Relaxed surfaces of La2SbTe2 (Ibam)

Miller indices refer to the conventional cell with roughly a = 8.9 Å, b = 12.8 Å, c = 6.3 Å. A slab's termination, or an adsorbate's site, needn't be the most stable one. Unless it was free, the lattice is the bulk crystal's, which may come from another functional.

A (100) slab (12 La, 6 Sb and 12 Te atoms), relaxed in r2SCAN+rVV10 with the first 10 atoms held:
30
Lattice="6.256 0 0 0 12.2993 0 0 0 28.3105" pbc="T T F"
Te 0 1.743 12.443
Te 3.128 10.556 12.443
La 3.128 1.448 13.362
La 0 10.851 13.362
La 0 4.702 13.751
La 3.128 7.598 13.751
Te 3.128 4.407 14.67
Te 0 7.893 14.67
Sb 1.564 0 15.868
Sb 4.692 0 15.868
Te 0 5.281 7.222
Te 3.129 8.539 8.009
La 3.128 5.392 8.297
La 0.002 7.967 9.045
Te 3.128 2.266 9.393
La 3.128 11.319 9.427
La 0 3.3 9.746
Te 0.001 11.146 9.753
Sb 1.564 5.938 11.125
Sb 4.694 5.94 11.126
Te 0.028 3.98 16.931
Te 3.194 7.561 17.106
La 3.137 4.239 18.023
La 0.08 7.298 18.019
La 3.112 10.662 18.159
La 6.216 1.142 18.529
Te 6.229 10.258 19.212
Te 3.068 1.325 19.512
Sb 5.817 4.524 19.829
Sb 1.804 5.945 20.403

A (310) slab (16 La, 8 Sb and 16 Te atoms), relaxed in r2SCAN+rVV10 with the first 20 atoms held:
40
Lattice="6.256 0 0 3.128 19.0193 0 0 0 26.4298" pbc="T T F"
La 6.256 2.828 10.809
Te 3.128 8.825 10.964
La 3.128 5.637 11.513
Te 3.128 2.318 11.629
Sb 4.692 16.772 11.72
Sb 7.82 16.772 11.72
Te 6.256 12.206 11.811
La 6.256 8.888 11.927
Te 6.256 5.7 12.477
La 3.128 11.697 12.631
La 6.256 14.758 13.799
Te 6.256 1.736 13.953
La 3.128 17.568 14.503
Te 3.128 14.249 14.619
Sb 4.692 9.683 14.71
Sb 7.82 9.683 14.71
Te 3.128 5.118 14.801
La 3.128 1.799 14.916
Te 6.256 17.63 15.466
La 6.256 4.608 15.62
La 3.128 7.919 8.031
Te 6.256 15.752 7.963
Te 6.256 9.374 8.275
Sb 1.668 5.186 8.709
Sb 4.588 5.186 8.709
La 6.256 12.546 8.731
Te 6.256 0.263 8.778
La 3.128 15.95 9.042
Te 3.128 12.712 9.222
La 6.256 18.7 9.695
La 3.128 7.756 16.734
Te 6.256 13.743 17.208
La 6.256 10.506 17.388
Sb 1.668 2.25 17.72
Sb 4.588 2.25 17.72
Te 6.256 7.173 17.652
La 3.128 13.91 17.699
Te 3.128 17.081 18.154
La 6.256 18.537 18.399
Te 3.128 10.704 18.466
